Relaxed structures: P-3m1 Pr2O2S(01-11) on Fd-3m Ge(100)

2 cells of Pr2O2S(01-11) on 4 of Ge(100), with [2-1-10] along [011]; the film is strained by +4.1% and +0.1% in the plane and −1.0% along its normal. The learned potential PET-MAD placed the film on the substrate, for up to three pairs of terminations. DFT then relaxed up to 6 Å on each side of the interface, with the rest of the substrate held and the rest of the film rigid, and the same atoms of each slab alone.

The interface (64 Ge, 8 H, 24 O, 24 Pr and 12 S atoms), relaxed in r2SCAN+rVV10:
132
Lattice="4.0008 0 0 0 16.0032 0 0 0 53.76" pbc="T T F"
H 1.194 2.016 6.612
H 2.812 2.007 6.618
H 1.194 6.016 6.612
H 2.812 6.008 6.618
H 1.194 10.017 6.612
H 2.812 10.009 6.618
H 1.194 14.018 6.612
H 2.812 14.01 6.618
Ge 0.005 2.009 7.557
Ge 0.005 6.01 7.557
Ge 0.005 10.011 7.557
Ge 0.005 14.011 7.557
Ge 0.003 0.008 8.934
Ge 0.003 4.009 8.934
Ge 0.003 8.01 8.934
Ge 0.003 12.011 8.934
Ge 2.004 0.005 10.343
Ge 2.004 4.005 10.343
Ge 2.004 8.006 10.343
Ge 2.004 12.007 10.343
Ge 2.001 2.005 11.764
Ge 2.001 6.005 11.764
Ge 2.001 10.006 11.764
Ge 2.001 14.007 11.764
Ge 0 2 13.181
Ge 0 6.001 13.181
Ge 0 10.002 13.181
Ge 0 14.003 13.181
Ge 0 0 14.596
Ge 0 4.001 14.596
Ge 0 8.002 14.596
Ge 0 12.002 14.596
Ge 2 0 16.01
Ge 2 4.001 16.01
Ge 2 8.002 16.01
Ge 2 12.002 16.01
Ge 2 2 17.425
Ge 2 6.001 17.425
Ge 2 10.002 17.425
Ge 2 14.003 17.425
Ge 0 2 18.839
Ge 0 6.001 18.839
Ge 0 10.002 18.839
Ge 0 14.003 18.839
Ge 0 0 20.254
Ge 0 4.001 20.254
Ge 0 8.002 20.254
Ge 0 12.002 20.254
Ge 2 0 21.668
Ge 2 4.001 21.668
Ge 2 8.002 21.668
Ge 2 12.002 21.668
Ge 2 2 23.083
Ge 2 6.001 23.083
Ge 2 10.002 23.083
Ge 2 14.003 23.083
Ge 3.977 2.015 24.517
Ge 3.992 5.986 24.494
Ge 0.023 10.017 24.516
Ge 0.008 13.988 24.494
Ge 0.161 7.985 25.881
Ge 3.84 15.987 25.881
Ge 3.848 4.019 25.965
Ge 0.15 12.02 25.965
Ge 1.81 0.009 27.305
Ge 2.19 8.01 27.304
Ge 1.814 4.066 27.42
Ge 2.184 12.067 27.421
Ge 2.388 1.999 28.664
Ge 1.608 9.999 28.662
Ge 1.424 6.124 28.765
Ge 2.572 14.125 28.766
O 1.233 1.445 30.266
O 2.76 9.447 30.266
Pr 3.264 0.328 30.921
Pr 0.728 8.33 30.92
S 2.829 5.968 31.014
S 1.165 13.971 31.015
Pr 1.02 3.637 31.193
Pr 2.972 11.64 31.194
O 3.097 2.575 32.009
O 0.895 10.578 32.008
O 0.906 7.847 33.242
O 3.084 15.848 33.243
Pr 2.915 6.738 33.946
Pr 1.075 14.74 33.946
S 0.992 4.392 34.077
S 2.998 12.394 34.077
Pr 3.046 2.054 34.291
Pr 0.945 10.056 34.29
O 1.05 0.942 35.014
O 2.941 8.943 35.014
O 2.993 6.258 36.27
O 0.992 14.259 36.27
Pr 0.993 5.115 37.007
Pr 2.994 13.117 37.007
S 2.994 2.785 37.166
S 0.994 10.787 37.166
Pr 0.997 0.451 37.328
Pr 2.998 8.453 37.328
O 0.997 7.311 38.069
O 2.997 15.313 38.069
O 0.992 4.636 39.328
O 2.993 12.637 39.328
Pr 2.994 3.493 40.065
Pr 0.993 11.495 40.065
S 0.994 1.163 40.224
S 2.994 9.165 40.224
Pr 0.997 6.831 40.386
Pr 2.998 14.832 40.386
O 2.997 5.689 41.127
O 0.997 13.691 41.127
O 2.993 3.013 42.387
O 0.992 11.015 42.387
Pr 0.991 1.897 43.109
Pr 2.992 9.899 43.109
S 0.992 7.555 43.311
S 2.992 15.556 43.311
Pr 2.994 5.215 43.508
Pr 0.994 13.216 43.508
O 0.995 4.077 44.233
O 2.995 12.078 44.233
O 0.993 1.373 45.398
O 2.994 9.374 45.398
Pr 2.991 0.316 46.153
Pr 0.99 8.317 46.153
S 2.993 6.002 46.48
S 0.993 14.003 46.48
Pr 0.994 3.559 46.555
Pr 2.995 11.56 46.555
O 2.996 2.46 47.085
O 0.996 10.462 47.085

The strained slab of P-3m1 Pr2O2S(01-11) alone (24 O, 24 Pr and 12 S atoms), relaxed in r2SCAN+rVV10:
60
Lattice="4.0008 0 0 0 16.0032 0 0 0 30.24" pbc="T T F"
O 0.984 1.561 6.783
O 2.985 9.562 6.783
Pr 2.985 0.486 7.339
Pr 0.984 8.488 7.339
S 2.985 6.008 7.393
S 0.984 14.01 7.393
Pr 0.984 3.715 7.743
Pr 2.985 11.716 7.743
O 2.985 2.653 8.473
O 0.984 10.655 8.473
O 0.984 7.916 9.625
O 2.985 15.917 9.625
Pr 2.985 6.79 10.326
Pr 0.984 14.791 10.326
S 0.984 4.441 10.546
S 2.985 12.442 10.546
Pr 2.985 2.096 10.742
Pr 0.985 10.098 10.742
O 0.985 0.985 11.433
O 2.985 8.986 11.433
O 2.983 6.312 12.697
O 0.982 14.314 12.697
Pr 0.983 5.17 13.433
Pr 2.984 13.172 13.433
S 2.984 2.84 13.592
S 0.984 10.842 13.592
Pr 0.987 0.506 13.755
Pr 2.988 8.508 13.755
O 0.987 7.366 14.495
O 2.987 15.367 14.495
O 0.982 4.69 15.755
O 2.983 12.692 15.755
Pr 2.984 3.548 16.492
Pr 0.983 11.55 16.492
S 0.984 1.218 16.651
S 2.984 9.22 16.651
Pr 0.987 6.885 16.813
Pr 2.988 14.887 16.813
O 2.987 5.744 17.554
O 0.987 13.745 17.554
O 2.983 3.068 18.813
O 0.982 11.07 18.813
Pr 0.981 1.952 19.535
Pr 2.982 9.954 19.535
S 0.982 7.609 19.737
S 2.982 15.611 19.737
Pr 2.985 5.27 19.935
Pr 0.984 13.271 19.935
O 0.985 4.132 20.66
O 2.986 12.133 20.66
O 0.983 1.427 21.825
O 2.984 9.429 21.825
Pr 2.981 0.37 22.58
Pr 0.98 8.372 22.58
S 2.983 6.056 22.907
S 0.983 14.058 22.907
Pr 0.984 3.614 22.982
Pr 2.985 11.615 22.982
O 2.986 2.515 23.512
O 0.986 10.517 23.512
